Relaxed structures: Fm-3m Al(100) on Ima2 Ba2In2O5(100)

9 cells of Al(100) on 2 of Ba2In2O5(100), with [01-1] along [01-1]; the film is strained by +2.4% and −0.1% in the plane and −1.1% along its normal. The learned potential PET-MAD placed the film on the substrate, for up to three pairs of terminations. DFT then relaxed up to 6 Å on each side of the interface, with the rest of the substrate held and the rest of the film rigid, and the same atoms of each slab alone.

The interface (Al54Ba24In24O60), relaxed in r2SCAN+rVV10:
162
Lattice="5.9602 6.109 0 -5.9602 6.109 0 0 0 50.4" pbc="T T F"
O -2.958 3.656 6.584
O 3.002 3.656 6.584
In -2.993 5.389 7.285
In 2.968 5.389 7.285
O -3.028 6.492 8.873
O 2.932 6.492 8.873
O -0.178 2.768 9.354
O -0.178 8.877 9.354
Ba -2.915 9.036 9.563
Ba 3.046 9.036 9.563
Ba -0.02 0.22 9.683
Ba -0.02 6.329 9.683
O -4.45 4.612 11.323
O 1.511 4.612 11.323
In -0.019 3.1 11.402
O -1.507 4.67 11.367
O 4.454 4.67 11.367
In -0.019 9.209 11.402
O 1.485 1.521 11.596
In -3.006 6.112 11.631
In 2.954 6.112 11.631
O -1.536 7.619 11.65
O 1.485 7.63 11.596
O 4.424 7.619 11.65
Ba -2.981 3.143 13.321
Ba 2.98 3.143 13.321
Ba 0 6.021 13.321
Ba 0 12.13 13.321
O -0.159 3.382 13.785
O -3.139 5.782 13.785
O 2.821 5.782 13.785
O -0.159 9.491 13.785
O -0.776 0.802 15.675
In 0.152 2.676 15.675
In -2.828 6.488 15.675
In 3.132 6.488 15.675
O -0.776 6.911 15.675
O -3.756 8.362 15.675
O 2.204 8.362 15.675
In 0.152 8.785 15.675
O -0.159 3.382 17.566
O -3.139 5.782 17.566
O 2.821 5.782 17.566
O -0.159 9.491 17.566
Ba -2.981 3.143 18.03
Ba 2.98 3.143 18.03
Ba 0 6.021 18.03
Ba 0 12.13 18.03
O 1.484 1.553 19.714
O -1.497 7.61 19.714
O 4.464 7.61 19.714
O 1.483 7.662 19.714
In -0.029 3.054 19.848
In -3.009 6.109 19.848
In 2.951 6.109 19.848
In -0.029 9.164 19.848
O -1.497 4.608 19.983
O 1.484 4.556 19.983
O 4.464 4.608 19.983
O 1.484 10.665 19.983
Ba -0.001 0.088 21.666
Ba 0 6.197 21.666
Ba -2.981 9.075 21.666
Ba 2.98 9.075 21.666
O -0.159 2.727 22.131
O -3.139 6.436 22.131
O 2.821 6.436 22.131
O -0.159 8.836 22.131
In 0.152 3.433 24.021
O -3.756 3.856 24.021
O 2.204 3.856 24.021
O -0.776 5.307 24.021
In -2.828 5.73 24.021
In 3.132 5.73 24.021
In 0.152 9.543 24.021
O -0.776 11.416 24.021
O -0.159 2.727 25.911
O -3.139 6.436 25.911
O 2.821 6.436 25.911
O -0.159 8.836 25.911
Ba -0.001 0.088 26.376
Ba 0 6.197 26.376
Ba -2.981 9.075 26.376
Ba 2.98 9.075 26.376
O -1.494 4.601 28.062
O 1.466 4.554 28.104
O 4.454 4.594 28.1
O 1.458 10.691 28.092
In -0.024 3.064 28.173
In -3.02 6.116 28.203
In 2.949 6.101 28.18
In -0.036 9.17 28.171
O -1.52 7.637 28.312
O 4.485 7.62 28.329
O 1.473 7.659 28.283
O 1.461 1.561 28.395
Ba -2.963 3.098 29.942
Ba -0.07 6.092 29.998
Ba 2.934 3.085 30.103
Ba 5.911 6.058 30.083
O 2.937 5.902 30.347
O -2.966 5.896 30.393
O -0.057 9.32 30.427
O -0.122 3.367 30.596
Al 0.264 8.948 32.077
Al -0.262 3.461 32.341
O 1.926 8.368 32.334
In 2.85 6.184 32.383
In -3.039 5.694 32.487
O -0.75 7.532 32.636
Al -3.006 3.135 33.52
Al 1.483 1.619 33.566
Al -1.072 1.214 33.666
Al -0.122 6.171 33.779
Al 1.909 4.216 33.942
Al -1.862 8.454 33.903
Al -0.037 10.705 33.991
Al 1.967 6.436 35.719
Al -3.932 4.393 35.786
Al 3.958 4.452 35.84
Al -1.952 6.437 35.808
Al 0.093 8.467 35.787
Al 0.106 0.395 35.875
Al -1.968 2.357 35.886
Al -0.023 4.369 35.851
Al 2.06 2.389 35.992
Al -3.919 6.427 37.74
Al 0.024 6.446 37.743
Al 3.988 6.442 37.731
Al -1.905 8.494 37.75
Al 2.015 8.487 37.741
Al 0.033 10.525 37.74
Al 0.024 2.385 37.777
Al -1.973 4.417 37.752
Al 1.991 4.457 37.763
Al 0.027 0.351 39.715
Al -1.959 2.388 39.715
Al 2.014 2.388 39.715
Al -3.946 4.424 39.715
Al 0.027 4.424 39.715
Al 4.001 4.424 39.715
Al -1.959 6.46 39.715
Al 2.014 6.46 39.715
Al 0.027 8.497 39.715
Al 0.029 2.387 41.71
Al -1.958 4.423 41.71
Al 2.015 4.423 41.71
Al -3.945 6.46 41.71
Al 0.029 6.46 41.71
Al 4.002 6.46 41.71
Al -1.958 8.496 41.71
Al 2.015 8.496 41.71
Al 0.029 10.532 41.71
Al 0.029 0.35 43.723
Al -1.958 2.386 43.723
Al 2.016 2.386 43.723
Al -3.944 4.423 43.723
Al 0.029 4.423 43.723
Al 4.003 4.423 43.723
Al -1.958 6.459 43.723
Al 2.016 6.459 43.723
Al 0.029 8.495 43.723

The strained slab of Fm-3m Al(100) alone (Al54), relaxed in r2SCAN+rVV10:
54
Lattice="5.9602 6.109 0 -5.9602 6.109 0 0 0 23.04" pbc="T T F"
Al 0.02 2.403 6.624
Al -1.967 4.439 6.624
Al 2.007 4.439 6.624
Al -3.953 6.476 6.624
Al 0.02 6.476 6.624
Al 3.994 6.476 6.624
Al -1.967 8.512 6.624
Al 2.007 8.512 6.624
Al 0.02 10.548 6.624
Al 0.02 0.367 8.571
Al -1.967 2.403 8.571
Al 2.007 2.403 8.571
Al -3.953 4.439 8.571
Al 0.02 4.439 8.571
Al 3.993 4.439 8.571
Al -1.967 6.476 8.571
Al 2.007 6.476 8.571
Al 0.02 8.512 8.571
Al 0.02 2.403 10.477
Al -1.967 4.439 10.477
Al 2.007 4.439 10.477
Al -3.954 6.476 10.477
Al 0.02 6.476 10.477
Al 3.993 6.476 10.477
Al -1.967 8.512 10.477
Al 2.007 8.512 10.477
Al 0.02 10.548 10.477
Al 0.019 0.367 12.52
Al -1.967 2.403 12.52
Al 2.006 2.403 12.52
Al -3.954 4.439 12.52
Al 0.019 4.439 12.52
Al 3.993 4.439 12.52
Al -1.967 6.476 12.52
Al 2.006 6.476 12.52
Al 0.019 8.512 12.52
Al 0.021 2.402 14.515
Al -1.966 4.439 14.515
Al 2.007 4.439 14.515
Al -3.953 6.475 14.515
Al 0.021 6.475 14.515
Al 3.994 6.475 14.515
Al -1.966 8.512 14.515
Al 2.007 8.512 14.515
Al 0.021 10.548 14.515
Al 0.021 0.366 16.528
Al -1.966 2.402 16.528
Al 2.008 2.402 16.528
Al -3.952 4.438 16.528
Al 0.021 4.438 16.528
Al 3.994 4.438 16.528
Al -1.966 6.475 16.528
Al 2.008 6.475 16.528
Al 0.021 8.511 16.528
